Relaxed structures: Fm-3m K2Pt(111) on P63/mmc MoTe2(0001)

4 cells of K2Pt(111) on 9 of MoTe2(0001), with [01-1] along [11-20]; the film is strained by +0.4% and +0.4% in the plane and −0.3% along its normal. The learned potential PET-MAD placed the film on the substrate, for up to three pairs of terminations. DFT then relaxed up to 6 Å on each side of the interface, with the rest of the substrate held and the rest of the film rigid, and the same atoms of each slab alone.

The interface (48 K, 36 Mo, 24 Pt and 72 Te atoms), relaxed in r2SCAN+rVV10:
180
Lattice="10.6375 0 0 -5.3187 9.2123 0 0 0 64.8" pbc="T T F"
Te 1.768 1.024 6.518
Te 5.314 1.024 6.518
Te 8.86 1.024 6.518
Te -0.005 4.094 6.518
Te 3.541 4.094 6.518
Te 7.087 4.094 6.518
Te -1.778 7.165 6.518
Te 1.768 7.165 6.518
Te 5.314 7.165 6.518
Mo -0.007 2.048 8.308
Mo 3.539 2.048 8.308
Mo 7.085 2.048 8.308
Mo -1.78 5.119 8.308
Mo 1.766 5.119 8.308
Mo 5.312 5.119 8.308
Mo -3.553 8.19 8.308
Mo -0.007 8.19 8.308
Mo 3.539 8.19 8.308
Te 1.767 1.024 10.102
Te 5.313 1.024 10.102
Te 8.859 1.024 10.102
Te -0.006 4.094 10.102
Te 3.54 4.094 10.102
Te 7.086 4.094 10.102
Te -1.779 7.165 10.102
Te 1.767 7.165 10.102
Te 5.313 7.165 10.102
Te 0 2.047 13.579
Te 3.546 2.047 13.579
Te 7.092 2.047 13.579
Te -1.773 5.118 13.579
Te 1.773 5.118 13.579
Te 5.319 5.118 13.579
Te -3.546 8.189 13.579
Te 0 8.189 13.579
Te 3.546 8.189 13.579
Mo 1.773 1.024 15.375
Mo 5.319 1.024 15.375
Mo 8.865 1.024 15.375
Mo 0 4.094 15.375
Mo 3.546 4.094 15.375
Mo 7.092 4.094 15.375
Mo -1.773 7.165 15.375
Mo 1.773 7.165 15.375
Mo 5.319 7.165 15.375
Te 0 2.047 17.17
Te 3.546 2.047 17.17
Te 7.092 2.047 17.17
Te -1.773 5.118 17.17
Te 1.773 5.118 17.17
Te 5.319 5.118 17.17
Te -3.546 8.189 17.17
Te 0 8.189 17.17
Te 3.546 8.189 17.17
Te 1.773 1.024 20.699
Te 5.319 1.024 20.699
Te 8.865 1.024 20.699
Te 0 4.094 20.699
Te 3.546 4.094 20.699
Te 7.092 4.094 20.699
Te -1.773 7.165 20.699
Te 1.773 7.165 20.699
Te 5.319 7.165 20.699
Mo 0 2.047 22.494
Mo 3.546 2.047 22.494
Mo 7.092 2.047 22.494
Mo -1.773 5.118 22.494
Mo 1.773 5.118 22.494
Mo 5.319 5.118 22.494
Mo -3.546 8.189 22.494
Mo 0 8.189 22.494
Mo 3.546 8.189 22.494
Te 1.773 1.024 24.29
Te 5.319 1.024 24.29
Te 8.865 1.024 24.29
Te 0 4.094 24.29
Te 3.546 4.094 24.29
Te 7.092 4.094 24.29
Te -1.773 7.165 24.29
Te 1.773 7.165 24.29
Te 5.319 7.165 24.29
Te 3.56 2.048 27.795
Te 7.086 2.047 27.795
Te 0.004 2.05 27.783
Te -1.771 5.112 27.794
Te 1.779 5.112 27.794
Te 5.323 5.101 27.796
Te -3.535 8.178 27.784
Te 0.004 8.184 27.793
Te 3.543 8.178 27.784
Mo 1.783 1.02 29.572
Mo 5.324 1.01 29.597
Mo 8.864 1.02 29.573
Mo 0.005 4.1 29.586
Mo 3.546 4.092 29.599
Mo 7.101 4.092 29.599
Mo -1.759 7.155 29.587
Mo 1.769 7.155 29.587
Mo 5.323 7.152 29.576
Te 0.005 2.029 31.344
Te -3.552 8.191 31.349
Te 3.541 2.036 31.384
Te 7.106 2.036 31.385
Te -1.767 5.112 31.403
Te 1.776 5.112 31.403
Te 5.323 5.121 31.391
Te 0.005 8.182 31.405
Te 3.562 8.191 31.35
K 5.311 2.946 34.467
K 2.576 7.491 34.546
K -0.015 3.017 34.597
K -2.599 7.488 34.552
Pt 5.306 9.071 35.449
Pt 2.655 4.465 35.526
Pt 7.959 4.465 35.534
Pt -0.011 9.082 35.513
K 2.647 1.389 36.594
K 7.965 1.387 36.598
K 5.305 6.011 36.6
K -0.01 6.011 36.669
K 5.307 9.069 38.738
K 2.659 4.454 38.771
K 7.954 4.455 38.773
K -0.013 9.081 38.77
Pt 2.647 1.391 39.841
Pt 7.965 1.391 39.841
Pt -0.013 5.997 39.841
Pt 5.306 5.997 39.841
K -0.013 2.926 40.92
K 5.306 2.926 40.92
K -2.672 7.532 40.92
K 2.647 7.532 40.92
K 2.647 1.391 43.078
K 7.965 1.391 43.078
K -0.013 5.997 43.078
K 5.306 5.997 43.078
Pt -0.013 2.926 44.157
Pt 5.306 2.926 44.157
Pt -2.672 7.532 44.157
Pt 2.647 7.532 44.157
K 2.647 4.462 45.236
K 7.965 4.462 45.236
K -0.013 9.068 45.236
K 5.306 9.068 45.236
K -0.013 2.926 47.393
K 5.306 2.926 47.393
K -2.672 7.532 47.393
K 2.647 7.532 47.393
Pt 2.647 4.462 48.472
Pt 7.965 4.462 48.472
Pt -0.013 9.068 48.472
Pt 5.306 9.068 48.472
K 2.647 1.391 49.551
K 7.965 1.391 49.551
K -0.013 5.997 49.551
K 5.306 5.997 49.551
K 2.647 4.462 51.709
K 7.965 4.462 51.709
K -0.013 9.068 51.709
K 5.306 9.068 51.709
Pt 2.647 1.391 52.788
Pt 7.965 1.391 52.788
Pt -0.013 5.997 52.788
Pt 5.306 5.997 52.788
K -0.014 2.927 53.847
K 5.304 2.927 53.847
K -2.674 7.533 53.847
K 2.645 7.533 53.847
K 2.64 1.406 56
K 7.959 1.406 56
K -0.019 6.012 56
K 5.3 6.012 56
Pt -0.021 2.936 57.072
Pt 5.298 2.936 57.072
Pt -2.68 7.542 57.072
Pt 2.638 7.542 57.072
K 2.639 4.475 58.214
K 7.957 4.475 58.214
K -0.021 9.081 58.214
K 5.298 9.081 58.214

The strained slab of Fm-3m K2Pt(111) alone (48 K and 24 Pt atoms), relaxed in r2SCAN+rVV10:
72
Lattice="10.6375 0 0 -5.3187 9.2123 0 0 0 38.4" pbc="T T F"
K -0.011 2.925 7.344
K 5.311 2.924 7.343
K -2.67 7.53 7.345
K 2.649 7.532 7.342
Pt 2.647 4.459 8.403
Pt 7.966 4.459 8.404
Pt -0.013 9.065 8.403
Pt 5.305 9.065 8.404
K 2.647 1.389 9.523
K 7.965 1.386 9.525
K -0.01 5.994 9.524
K 5.305 5.993 9.525
K 2.646 4.449 11.655
K 7.965 4.45 11.655
K -0.015 9.055 11.656
K 5.306 9.056 11.656
Pt 2.645 1.377 12.731
Pt 7.963 1.377 12.731
Pt -0.015 5.983 12.731
Pt 5.304 5.983 12.731
K -0.015 2.912 13.81
K 5.304 2.912 13.81
K -2.674 7.518 13.81
K 2.645 7.518 13.81
K 2.645 1.377 15.968
K 7.963 1.377 15.968
K -0.015 5.983 15.968
K 5.304 5.983 15.968
Pt -0.015 2.912 17.047
Pt 5.304 2.912 17.047
Pt -2.674 7.518 17.047
Pt 2.645 7.518 17.047
K 2.645 4.448 18.126
K 7.963 4.448 18.126
K -0.015 9.054 18.126
K 5.304 9.054 18.126
K -0.015 2.912 20.283
K 5.304 2.912 20.283
K -2.674 7.518 20.283
K 2.645 7.518 20.283
Pt 2.645 4.448 21.362
Pt 7.963 4.448 21.362
Pt -0.015 9.054 21.362
Pt 5.304 9.054 21.362
K 2.645 1.377 22.441
K 7.963 1.377 22.441
K -0.015 5.983 22.441
K 5.304 5.983 22.441
K 2.645 4.448 24.599
K 7.963 4.448 24.599
K -0.015 9.054 24.599
K 5.304 9.054 24.599
Pt 2.645 1.377 25.678
Pt 7.963 1.377 25.678
Pt -0.015 5.983 25.678
Pt 5.304 5.983 25.678
K -0.016 2.913 26.737
K 5.303 2.913 26.737
K -2.676 7.519 26.737
K 2.643 7.519 26.737
K 2.638 1.392 28.891
K 7.957 1.392 28.891
K -0.021 5.998 28.891
K 5.298 5.998 28.891
Pt -0.023 2.922 29.962
Pt 5.296 2.922 29.962
Pt -2.682 7.529 29.962
Pt 2.637 7.529 29.962
K 2.637 4.461 31.104
K 7.956 4.461 31.104
K -0.023 9.067 31.104
K 5.296 9.067 31.104
